Relaxed structures from a DFT study of these cases:
- a C vacancy near the interface of SiO2 on the polar faces of 4H-SiC
- a C vacancy with 4 N in place of 4 Si beside it near the interface of SiO2 on the polar faces of 4H-SiC

They can include metastable forms and reference structures, such as a clean host or a free molecule. Learned potentials proposed many of the starting structures, and made any amorphous part.

A periodic cell (C90H8N4O63Si116, charge +4), relaxed in r2SCAN:
281
Lattice="11.0972 0 0 -0.4268 11.089 0 -0.8096 0.6209 25.9901" pbc="T T T"
C 4.058 4.675 0.512
C 3.167 7.67 0.641
C 4.933 1.673 0.657
C 0.967 5.343 0.746
C 6.155 6.91 0.715
C 8.275 9.072 0.721
C 10.845 0.157 0.783
C 7.957 1.083 0.755
C 1.88 2.424 0.778
C 10.007 3.091 0.809
C 7.032 3.936 0.797
C 9.183 6.112 0.837
C 0.181 8.334 0.83
C 5.3 9.861 0.802
C 2.313 10.606 0.776
Si 3.625 2.941 1.216
Si 2.752 5.897 1.162
Si 6.591 2.219 1.344
Si 5.733 5.178 1.286
Si 4.873 8.13 1.332
Si 1.896 8.864 1.348
Si 7.032 10.365 1.268
Si 1.451 0.703 1.382
Si 0.599 3.62 1.389
Si 8.738 4.361 1.398
Si -0.226 6.63 1.448
Si 7.85 7.368 1.357
Si 9.979 9.545 1.386
Si 4.029 11.088 1.36
Si 9.631 1.407 1.507
C 2.75 5.891 3.15
C 3.618 2.944 3.176
C 5.728 5.166 3.212
C 4.875 8.127 3.239
C 7.031 10.359 3.213
C 1.461 0.714 3.287
C 6.591 2.201 3.255
C 0.619 3.648 3.295
C 8.738 4.402 3.292
C -0.219 6.616 3.319
C 7.874 7.37 3.258
C 1.904 8.855 3.261
C 9.998 9.569 3.289
C 4.031 11.087 3.264
C 9.596 1.432 3.363
Si 3.175 1.227 3.838
Si 5.309 3.443 3.814
Si 2.341 4.172 3.809
Si 4.447 6.398 3.822
Si 6.59 8.622 3.843
Si 6.172 0.476 3.85
Si 0.203 1.935 3.939
Si 8.294 2.679 3.892
Si 10.45 4.888 3.904
Si 7.441 5.646 3.854
Si 1.499 7.122 3.861
Si 9.583 7.85 3.896
Si 3.604 9.361 3.868
Si 0.616 10.072 3.893
Si 8.719 10.793 3.912
C 4.454 6.412 5.749
C 6.168 0.475 5.779
C 3.172 1.23 5.787
C 0.188 1.93 5.848
C 8.285 2.678 5.811
C 5.311 3.445 5.755
C 2.35 4.167 5.772
C 10.458 4.885 5.809
C 7.45 5.647 5.765
C 1.502 7.127 5.783
C 9.591 7.852 5.796
C 6.588 8.623 5.77
C 3.606 9.377 5.802
C 0.621 10.079 5.817
C 8.711 10.796 5.82
Si 6.566 2.195 6.336
Si 3.627 2.938 6.289
Si 5.733 5.188 6.337
Si 1.474 0.708 6.431
Si 9.554 1.429 6.415
Si 0.649 3.655 6.4
Si 8.735 4.41 6.376
Si 2.771 5.897 6.381
Si -0.208 6.624 6.382
Si 7.87 7.382 6.368
Si 4.884 8.141 6.389
Si 1.912 8.857 6.416
Si 10.006 9.574 6.415
Si 7.004 10.329 6.422
Si 4.038 11.105 6.362
C 5.724 5.19 8.229
C 9.505 1.433 8.323
C 6.324 2.174 8.339
N 3.797 2.791 8.329
C 0.725 3.626 8.311
C 8.736 4.374 8.268
C 2.777 5.838 8.292
C -0.194 6.619 8.273
C 7.865 7.391 8.258
C 4.868 8.191 8.308
C 1.947 8.879 8.332
C 10.008 9.584 8.318
C 4.506 0.269 8.357
C 1.501 0.721 8.379
C 6.98 10.351 8.37
C 4.896 1.737 8.492
Si 6.96 3.948 8.828
Si 9.165 6.162 8.841
Si -0.26 0.218 8.941
Si 10.056 3.124 8.869
Si 4.098 4.68 8.927
Si 1.066 5.371 8.921
Si 6.161 6.937 8.895
Si 3.199 7.604 8.944
Si 0.21 8.354 8.925
Si 8.283 9.104 8.929
Si 7.749 0.999 8.958
Si 2.02 2.405 8.976
Si 5.255 9.942 9.001
Si 2.409 10.62 9
N 7.024 4.126 10.545
C 10.04 3.106 10.729
N 4.135 4.815 10.671
C 9.173 6.155 10.695
C 1.082 5.328 10.826
C 6.162 6.896 10.785
C 3.178 7.55 10.847
C 0.185 8.321 10.816
C 8.24 9.106 10.829
C -0.638 11.29 10.832
C 7.761 1.045 10.991
C 2.076 2.448 10.97
C 5.097 9.881 10.972
C 2.527 10.494 10.951
Si 8.694 4.398 11.073
Si 5.782 5.132 11.282
Si 2.808 5.809 11.416
Si -0.246 6.571 11.411
Si 7.87 7.323 11.413
Si 9.994 9.549 11.44
Si 1.535 0.6 11.476
Si 9.638 1.453 11.535
Si 0.573 3.651 11.5
Si 4.864 8.055 11.507
Si 1.898 8.762 11.467
Si 6.904 10.249 11.533
N 3.921 10.661 11.652
C 3.146 2.654 11.846
C 6.934 1.723 11.858
C 8.679 4.28 12.796
C 5.788 5 13.132
C 6.609 2.028 13.151
C 3.489 2.79 13.187
C 3.97 10.82 13.194
C 1.433 0.6 13.285
C 2.792 5.767 13.317
C -0.308 6.488 13.308
C 7.875 7.22 13.303
C 1.843 8.717 13.327
C 9.983 9.517 13.295
C 0.52 3.58 13.411
C 4.904 7.973 13.431
C 6.994 10.208 13.378
C 9.573 1.412 13.478
Si 5.302 3.326 13.725
Si 10.141 4.766 13.838
Si 7.589 5.388 13.773
Si 3.133 0.972 13.883
Si 8.384 2.854 13.91
Si 4.548 6.204 13.897
Si 1.407 6.99 13.912
Si 9.569 7.767 13.883
Si 0.582 9.964 13.936
Si 5.654 11.353 13.921
Si 6.641 8.442 14.028
Si 8.707 10.724 13.986
Si 0.228 1.827 14.051
Si 2.161 4.177 14.05
Si 3.518 9.084 14.07
C 8.655 4.378 15.142
O 5.392 3.438 15.354
H 1.301 7.01 15.361
O 5.912 0.462 15.496
O 3.026 0.909 15.506
O 4.844 5.998 15.488
O 9.533 7.906 15.501
O 1.943 4.422 15.642
O 6.99 8.503 15.636
O 0.663 10.173 15.559
O 8.707 10.477 15.597
O 0.53 1.646 15.674
O 3.311 8.861 15.673
Si 1.597 0.488 16.245
H 8.638 4.414 16.228
Si 8.488 8.964 16.191
Si 5.176 4.689 16.413
Si 6.171 0.699 17.108
Si 2.408 5.028 17.112
O 2.502 6.637 17.069
O 7.428 1.706 17.239
Si 3.082 8.155 17.159
H -0.584 1.853 17.27
O 3.867 4.361 17.285
O 6.305 5.006 17.5
O 4.851 1.406 17.723
O 8.805 8.933 17.734
O 6.039 10.326 17.742
O 4.55 8.102 17.792
O 1.328 11.443 17.824
O 9.975 1.41 17.931
O 2.056 9.001 18.065
Si 8.575 2.082 18.35
O 1.517 4.496 18.331
O 8.751 3.706 18.422
O 8.98 6.423 18.632
Si 5.603 9.007 18.613
Si 8.43 7.92 18.948
O 6.814 8.01 18.983
Si 1.493 10.243 18.962
Si 5.902 4.926 19.133
Si 4.537 2.137 19.156
O 2.981 2.533 19.301
O 5.478 3.401 19.398
Si 8.725 5.009 19.408
H 4.85 5.877 19.475
O 0.053 9.998 19.622
O 8.095 1.417 19.74
Si 1.877 3.636 19.691
O 7.231 5.17 20.009
O 4.922 9.514 19.964
O 0.516 2.931 20.201
O 2.535 10.547 20.173
O 4.971 1.08 20.278
O 9.086 8.499 20.285
O 9.792 4.802 20.589
Si 4.084 10.682 20.682
Si 10.088 9.661 20.805
O 2.414 4.616 20.887
Si 8.629 1.126 21.245
Si -0.538 3.552 21.287
O 9.204 10.938 21.251
O 9.491 2.426 21.705
O 1.049 6.687 21.764
O -0.205 9.042 22.068
O 7.324 0.898 22.194
Si 1.624 5.225 22.18
O 4.53 10.601 22.234
O 0.373 4.199 22.485
Si 0.21 7.652 22.757
Si 5.606 11.502 23.066
O 9.973 6.831 23.22
O 2.509 5.474 23.519
O 5.184 1.553 23.807
O 8.809 4.515 24.132
O 1.16 7.939 24.05
O 9.751 2.083 24.336
O 4.182 3.737 24.259
O 5.069 6.041 24.323
O 3.943 8.245 24.289
O 6.691 8.278 24.301
O 6.155 10.688 24.343
O 2.604 1.652 24.395
O 2.382 10.169 24.354
O 8.71 10.416 24.354
O -0.008 11.289 24.352
Si 9.588 5.924 24.487
Si 3.683 5.202 24.597
Si 4.083 2.232 24.741
Si 5.321 7.561 24.822
Si 2.441 8.61 24.764
Si 7.32 9.707 24.845
Si 1.492 11.374 24.909
Si 9.623 11.675 24.892
Si 8.782 3.17 25.057
O -0.099 5.688 25.314
O 7.427 2.19 25.352
O 8.569 6.827 25.386
H 0.98 3.055 25.672
H 6.255 4.547 25.691
H -0.648 8.906 25.724
H 4.458 10.495 25.698

A periodic cell (C90H8N4O63Si116, charge +2), relaxed in r2SCAN:
281
Lattice="11.0972 0 0 -0.4268 11.089 0 -0.8096 0.6209 25.9901" pbc="T T T"
C 4.064 4.669 0.518
C 3.171 7.665 0.644
C 4.94 1.666 0.66
C 0.974 5.338 0.75
C 6.159 6.903 0.718
C 8.28 9.068 0.722
C 10.853 0.152 0.786
C 7.964 1.079 0.759
C 1.887 2.418 0.782
C 10.015 3.087 0.81
C 7.038 3.93 0.798
C 9.189 6.108 0.836
C 0.187 8.33 0.831
C 5.307 9.856 0.805
C 2.32 10.601 0.781
Si 3.631 2.933 1.232
Si 2.757 5.89 1.177
Si 5.74 5.171 1.299
Si 4.879 8.125 1.343
Si 7.038 10.36 1.282
Si 1.459 0.698 1.396
Si 6.599 2.214 1.357
Si 0.607 3.614 1.4
Si 8.744 4.356 1.404
Si 7.856 7.363 1.363
Si 1.9 8.859 1.359
Si 9.986 9.541 1.395
Si 4.036 11.083 1.374
Si 9.637 1.402 1.515
Si -0.22 6.624 1.454
C 3.625 2.937 3.178
C 5.734 5.157 3.214
C 2.756 5.883 3.151
C 4.881 8.12 3.24
C 7.037 10.354 3.215
C 1.47 0.708 3.291
C 6.598 2.195 3.256
C 0.626 3.642 3.295
C 8.745 4.396 3.287
C -0.213 6.611 3.317
C 7.88 7.365 3.256
C 1.91 8.849 3.262
C 10.005 9.565 3.291
C 4.037 11.082 3.267
C 9.604 1.426 3.362
Si 5.313 3.433 3.834
Si 2.349 4.163 3.827
Si 4.453 6.391 3.833
Si 6.176 0.471 3.868
Si 3.183 1.222 3.861
Si 8.301 2.673 3.903
Si 10.457 4.882 3.91
Si 7.449 5.64 3.86
Si 1.505 7.116 3.872
Si 9.589 7.846 3.904
Si 6.595 8.617 3.854
Si 3.61 9.354 3.883
Si 0.624 10.068 3.909
Si 8.726 10.789 3.923
Si 0.211 1.929 3.951
C 4.46 6.403 5.748
C 6.173 0.468 5.778
C 3.181 1.225 5.793
C 0.197 1.924 5.848
C 8.294 2.672 5.804
C 5.316 3.434 5.757
C 2.358 4.156 5.771
C 10.464 4.882 5.802
C 7.459 5.642 5.758
C 1.508 7.12 5.782
C 9.597 7.849 5.794
C 6.592 8.616 5.771
C 3.613 9.367 5.798
C 0.631 10.076 5.825
C 8.717 10.791 5.82
Si 3.635 2.927 6.345
Si 5.743 5.176 6.339
Si 9.561 1.426 6.425
Si 6.574 2.186 6.366
Si 0.655 3.652 6.409
Si 8.742 4.402 6.38
Si 2.776 5.886 6.391
Si -0.203 6.62 6.388
Si 7.876 7.377 6.374
Si 4.885 8.132 6.402
Si 1.922 8.848 6.433
Si 10.013 9.571 6.426
Si 7.007 10.325 6.435
Si 4.044 11.096 6.395
Si 1.488 0.709 6.456
C 5.739 5.18 8.214
C 4.508 0.243 8.339
C 9.514 1.428 8.318
C 6.344 2.169 8.313
N 3.777 2.812 8.312
C 0.716 3.63 8.299
C 8.742 4.372 8.261
C 2.781 5.823 8.288
C -0.192 6.619 8.267
C 7.871 7.387 8.254
C 4.869 8.174 8.31
C 1.955 8.865 8.338
C 10.015 9.582 8.317
C 1.514 0.728 8.395
C 6.983 10.348 8.368
C 4.907 1.729 8.496
Si 6.972 3.932 8.827
Si 9.17 6.158 8.844
Si 10.057 3.121 8.877
Si 4.112 4.663 8.909
Si 1.064 5.367 8.926
Si 6.167 6.926 8.896
Si 0.217 8.35 8.932
Si 8.287 9.104 8.933
Si -0.25 0.217 8.953
Si 7.753 1.004 8.97
Si 1.994 2.431 9.026
Si 3.202 7.574 8.978
Si 5.253 9.929 9.011
Si 2.424 10.609 9.015
N 7.041 4.125 10.537
N 4.201 4.792 10.628
C 10.03 3.101 10.73
C 9.174 6.154 10.693
C 1.05 5.324 10.812
C 6.175 6.891 10.779
C 0.189 8.316 10.815
C 8.246 9.106 10.826
C -0.628 11.288 10.832
C 3.174 7.455 10.869
C 7.753 1.045 10.994
C 2.033 2.416 10.973
C 5.101 9.851 10.971
C 2.537 10.457 10.951
Si 8.702 4.392 11.074
Si 5.803 5.129 11.274
Si -0.242 6.568 11.409
Si 7.873 7.326 11.409
Si 10.003 9.556 11.433
Si 1.573 0.623 11.454
Si 9.626 1.443 11.524
Si 0.592 3.651 11.501
Si 2.794 5.593 11.489
Si 4.847 8.025 11.499
Si 1.922 8.72 11.462
Si 6.905 10.257 11.523
N 3.947 10.676 11.629
C 6.846 1.743 11.793
C 2.804 3.223 11.951
C 8.66 4.285 12.793
C 6.567 2.047 13.133
C 5.764 5.011 13.124
C 3.414 2.826 13.247
C 3.97 10.828 13.19
C 1.428 0.611 13.273
C -0.315 6.49 13.306
C 7.868 7.226 13.299
C 1.841 8.721 13.324
C 9.982 9.521 13.29
C 0.487 3.601 13.437
C 2.776 5.799 13.38
C 4.902 7.98 13.429
C 6.992 10.218 13.372
C 9.559 1.417 13.467
Si 5.228 3.337 13.7
Si 3.138 1.029 13.839
Si 10.119 4.763 13.84
Si 7.566 5.388 13.764
Si 8.334 2.843 13.886
Si 4.531 6.219 13.899
Si 1.399 7.003 13.92
Si 9.567 7.769 13.87
Si 0.59 9.978 13.911
Si 5.652 11.383 13.896
Si 0.217 1.837 14.032
Si 6.633 8.455 14.012
Si 3.519 9.104 14.048
Si 8.704 10.734 13.967
Si 2.167 4.177 14.055
C 8.623 4.379 15.13
O 5.392 3.436 15.341
H 1.244 7.051 15.369
O 5.921 0.464 15.487
O 3.025 0.921 15.481
O 4.859 6.007 15.492
O 9.526 7.909 15.493
O 0.67 10.167 15.545
O 6.984 8.517 15.63
O 8.708 10.488 15.588
O 0.504 1.626 15.668
O 1.906 4.417 15.666
O 3.321 8.872 15.665
Si 1.608 0.489 16.206
H 8.596 4.415 16.215
Si 8.485 8.973 16.166
Si 5.174 4.681 16.388
Si 6.168 0.711 17.083
H 10.433 1.694 17.125
Si 2.408 5.031 17.097
O 2.515 6.641 17.07
Si 3.086 8.159 17.131
O 7.421 1.721 17.245
O 3.871 4.365 17.283
O 6.303 4.988 17.491
O 4.85 1.42 17.713
O 8.801 8.941 17.717
O 4.549 8.116 17.79
O 6.036 10.348 17.751
O 1.336 11.442 17.797
O 9.976 1.407 17.924
O 2.061 8.995 18.06
Si 8.582 2.084 18.336
O 8.757 3.707 18.433
O 1.536 4.526 18.353
O 8.98 6.43 18.634
Si 5.604 9.02 18.6
Si 8.43 7.932 18.927
Si 1.503 10.25 18.93
O 6.816 8.023 18.979
Si 4.535 2.144 19.143
Si 5.894 4.929 19.111
O 2.978 2.531 19.309
O 5.465 3.411 19.413
Si 8.717 5.014 19.404
H 4.85 5.888 19.456
O 0.067 10.008 19.616
O 8.116 1.426 19.739
Si 1.883 3.647 19.689
O 7.221 5.177 19.997
O 4.933 9.516 19.966
O 0.516 2.95 20.203
O 2.542 10.556 20.152
O 4.979 1.086 20.264
O 9.091 8.512 20.267
O 9.776 4.812 20.599
Si 4.089 10.689 20.664
Si -0.999 9.665 20.789
O 2.425 4.606 20.906
Si 8.64 1.13 21.241
Si -0.541 3.564 21.285
O 9.217 10.942 21.252
O 9.499 2.429 21.711
O 1.059 6.684 21.768
O -0.203 9.036 22.056
O 7.331 0.899 22.188
Si 1.63 5.221 22.189
O 4.528 10.614 22.223
O 0.368 4.207 22.488
Si 0.214 7.652 22.756
Si 5.61 11.505 23.059
O 9.98 6.828 23.221
O 2.508 5.47 23.532
O 5.192 1.555 23.809
O 1.163 7.943 24.047
O 8.822 4.508 24.133
O 9.761 2.077 24.34
O 4.18 3.732 24.26
O 5.069 6.037 24.323
O 3.945 8.239 24.291
O 6.69 8.276 24.305
O 6.159 10.682 24.329
O 2.614 1.642 24.397
O 2.387 10.165 24.358
O 8.713 10.416 24.355
O -0.001 11.283 24.356
Si 9.597 5.919 24.491
Si 3.684 5.197 24.612
Si 4.09 2.228 24.751
Si 5.323 7.556 24.832
Si 2.444 8.605 24.774
Si 7.322 9.706 24.851
Si 1.498 11.369 24.92
Si 9.631 11.67 24.902
Si 8.793 3.165 25.064
O -0.09 5.691 25.314
O 7.437 2.184 25.352
O 8.571 6.819 25.382
H 0.988 3.048 25.676
H 6.26 4.54 25.693
H -0.643 8.903 25.725
H 4.465 10.492 25.702

A periodic cell (C90H8N4O63Si116, charge +3, net moment 1 μB), relaxed in r2SCAN:
281
Lattice="11.0972 0 0 -0.4268 11.089 0 -0.8096 0.6209 25.9901" pbc="T T T"
C 4.041 4.661 0.513
C 3.15 7.653 0.642
C 7.939 1.07 0.749
C 4.915 1.656 0.653
C 0.951 5.329 0.742
C 6.137 6.893 0.718
C 8.257 9.055 0.721
C 10.827 0.139 0.782
C 1.862 2.408 0.772
C 9.989 3.078 0.807
C 7.011 3.919 0.799
C 9.165 6.096 0.831
C 0.164 8.317 0.826
C 5.283 9.842 0.799
C 2.296 10.589 0.774
Si 3.607 2.924 1.215
Si 2.735 5.88 1.166
Si 6.572 2.201 1.346
Si 5.714 5.162 1.292
Si 4.855 8.112 1.336
Si 1.877 8.846 1.348
Si 7.013 10.348 1.268
Si 1.433 0.686 1.381
Si 0.581 3.606 1.387
Si 8.717 4.345 1.398
Si -0.245 6.613 1.446
Si 7.832 7.35 1.359
Si 9.961 9.527 1.386
Si 4.012 11.07 1.358
Si 9.611 1.392 1.502
C 2.729 5.87 3.149
C 3.594 2.923 3.173
C 5.702 5.145 3.214
C 4.854 8.105 3.24
C 7.008 10.339 3.21
C 1.436 0.695 3.28
C 6.566 2.179 3.254
C 0.594 3.632 3.287
C 8.71 4.382 3.289
C -0.243 6.597 3.313
C 7.851 7.346 3.257
C 1.883 8.833 3.258
C 9.974 9.548 3.283
C 4.01 11.065 3.26
C 9.569 1.413 3.354
Si 3.15 1.203 3.834
Si 5.285 3.422 3.819
Si 2.316 4.152 3.81
Si 4.424 6.378 3.832
Si 6.568 8.6 3.847
Si 6.148 0.453 3.854
Si 0.174 1.919 3.933
Si 8.267 2.658 3.893
Si 10.422 4.869 3.901
Si 7.412 5.624 3.862
Si 1.475 7.098 3.862
Si 9.558 7.829 3.898
Si 3.583 9.339 3.869
Si 0.591 10.051 3.89
Si 8.697 10.774 3.911
C 6.14 0.446 5.785
C 3.142 1.199 5.775
C 0.149 1.915 5.83
C 8.249 2.653 5.809
C 5.28 3.418 5.755
C 2.321 4.144 5.767
C 10.42 4.865 5.796
C 7.411 5.619 5.772
C 4.428 6.392 5.76
C 1.476 7.096 5.777
C 9.56 7.827 5.792
C 6.565 8.598 5.765
C 3.583 9.349 5.802
C 0.594 10.056 5.803
C 8.688 10.774 5.808
Si 6.534 2.167 6.34
Si 3.593 2.907 6.283
Si 1.43 0.694 6.414
Si 9.517 1.405 6.421
Si 0.61 3.64 6.392
Si 8.7 4.385 6.381
Si 5.694 5.158 6.363
Si 2.747 5.871 6.394
Si -0.24 6.6 6.381
Si 7.84 7.354 6.376
Si 4.869 8.123 6.405
Si 1.882 8.826 6.406
Si 9.979 9.55 6.413
Si 6.99 10.298 6.431
Si 4.008 11.076 6.353
C 1.439 0.718 8.331
C 9.454 1.409 8.314
N 3.747 2.744 8.27
C 0.68 3.622 8.284
C 8.693 4.342 8.261
C 5.663 5.142 8.268
C 2.761 5.803 8.308
C -0.229 6.594 8.262
C 7.83 7.348 8.258
C 4.859 8.175 8.324
C 1.919 8.838 8.302
C 9.986 9.557 8.303
C 6.977 10.31 8.343
C 4.461 0.234 8.399
C 6.275 2.119 8.361
C 4.863 1.668 8.473
Si 9.134 6.128 8.844
Si 1.959 2.399 8.948
Si 10.017 3.095 8.867
Si 6.924 3.912 8.854
Si 4.025 4.547 8.939
Si 1.032 5.36 8.925
Si 6.126 6.894 8.92
Si 3.192 7.587 8.938
Si 0.182 8.324 8.921
Si 8.274 9.057 8.937
Si 10.353 11.292 8.94
Si 7.715 0.93 9.032
Si 5.286 9.93 9.037
Si 2.276 10.587 8.967
N 7.027 4.087 10.557
C 10.029 3.079 10.716
C 9.159 6.115 10.688
N 2.085 10.472 10.699
C 1.038 5.342 10.824
C 6.104 6.845 10.804
C 3.193 7.586 10.828
C 0.191 8.285 10.804
C 8.322 8.998 10.826
C -0.721 11.315 10.818
C 2.099 2.498 10.88
C 3.939 4.388 10.878
C 7.697 0.902 10.994
C 5.31 9.937 10.991
Si 8.697 4.364 11.069
Si 1.489 0.654 11.379
Si 5.779 5.033 11.357
Si -0.274 6.562 11.417
Si 7.869 7.261 11.428
Si 1.881 8.829 11.389
Si 10.029 9.533 11.431
Si 9.499 1.435 11.516
Si 0.574 3.639 11.466
Si 2.73 5.854 11.466
Si 4.881 8.12 11.524
N 3.318 3.142 11.57
Si 7.101 10.183 11.555
C 6.442 1.138 11.911
C 5.011 11.166 11.915
C 8.699 4.272 12.784
C 3.536 2.923 13.061
C 1.504 0.63 13.19
C 6.58 1.959 13.246
C 5.835 5 13.189
C 1.923 8.797 13.246
C 2.795 5.841 13.341
C -0.278 6.487 13.313
C 7.913 7.198 13.32
C 10.059 9.514 13.292
C 4.198 10.985 13.256
C 0.553 3.591 13.378
C 4.958 8.003 13.433
C 7.106 10.169 13.435
C 9.597 1.399 13.459
Si 3.223 1.107 13.73
Si 5.33 3.3 13.717
Si 8.32 2.79 13.81
Si 10.155 4.732 13.835
Si 7.624 5.365 13.794
Si 4.582 6.231 13.902
Si 1.435 7.074 13.888
Si 9.614 7.768 13.887
Si 0.664 10.015 13.873
Si 0.259 1.835 13.979
Si 2.201 4.208 14.008
Si 3.611 9.192 13.988
Si 8.787 10.711 14.004
Si 6.71 8.447 14.053
Si 5.819 11.402 14.117
C 8.651 4.299 15.114
H 1.305 7.186 15.334
O 3.072 1.067 15.377
O 5.346 3.417 15.361
O 4.876 6.011 15.495
O 9.579 7.902 15.509
O 0.79 10.226 15.493
O 0.549 1.653 15.611
O 1.993 4.452 15.614
O 3.371 8.959 15.603
O 8.812 10.473 15.625
O 7.04 8.494 15.674
O 5.664 11.411 15.698
Si 1.693 0.561 16.152
H 8.631 4.315 16.201
Si 8.541 8.963 16.2
Si 5.191 4.681 16.399
O 2.575 6.703 17.009
H 10.474 1.708 17.136
Si 2.446 5.09 17.075
Si 3.146 8.234 17.083
Si 6.264 0.72 17.253
O 7.473 1.786 17.328
O 3.889 4.406 17.304
O 6.334 4.962 17.492
O 4.613 8.214 17.735
O 1.404 11.491 17.743
O 4.896 1.429 17.769
O 8.826 8.934 17.751
O 10.041 1.427 17.95
O 2.106 9.049 18.014
O 6.162 10.405 17.993
O 1.553 4.577 18.312
Si 8.664 2.127 18.386
O 8.853 3.745 18.465
O 9.017 6.452 18.68
Si 5.634 9.028 18.683
Si 1.528 10.295 18.892
Si 8.449 7.944 18.974
Si 5.918 4.938 19.117
O 6.832 8.01 19.05
Si 4.54 2.163 19.185
O 2.978 2.56 19.303
Si 8.754 5.039 19.446
H 4.891 5.926 19.429
O 5.456 3.438 19.459
O 0.088 10.045 19.577
Si 1.89 3.694 19.661
O 8.178 1.474 19.782
O 7.243 5.176 20.004
O 4.872 9.46 20.024
O 2.54 10.598 20.135
O 0.516 3.01 20.178
O 4.981 1.093 20.301
O 9.119 8.549 20.295
O 9.779 4.846 20.669
Si 4.078 10.692 20.686
Si -0.954 9.701 20.781
O 2.437 4.652 20.876
Si 8.684 1.151 21.28
Si -0.515 3.588 21.306
O 9.271 10.972 21.273
O 9.546 2.446 21.756
O 1.05 6.699 21.757
O -0.156 9.061 22.043
O 7.361 0.902 22.211
Si 1.649 5.248 22.172
O 4.529 10.625 22.244
O 0.416 4.212 22.501
Si 0.208 7.663 22.745
Si 5.62 11.517 23.064
O 9.967 6.847 23.217
O 2.528 5.513 23.511
O 5.199 1.57 23.811
O 8.813 4.507 24.125
O 1.142 7.932 24.054
O 9.742 2.068 24.347
O 4.141 3.725 24.254
O 5.076 6.02 24.335
O 3.928 8.217 24.291
O 6.673 8.27 24.303
O 6.15 10.687 24.342
O 2.604 1.623 24.386
O 2.375 10.15 24.357
O 8.701 10.399 24.356
O -0.019 11.275 24.352
Si 9.583 5.923 24.476
Si 3.676 5.198 24.601
Si 4.075 2.219 24.738
Si 5.31 7.545 24.828
Si 2.428 8.59 24.767
Si 7.306 9.697 24.847
Si 1.482 11.354 24.908
Si 9.612 11.659 24.896
Si 8.772 3.163 25.055
O 7.413 2.184 25.347
O -0.108 5.684 25.308
O 8.552 6.811 25.379
H 0.963 3.039 25.666
H 6.233 4.53 25.693
H -0.665 8.889 25.72
H 4.441 10.473 25.695
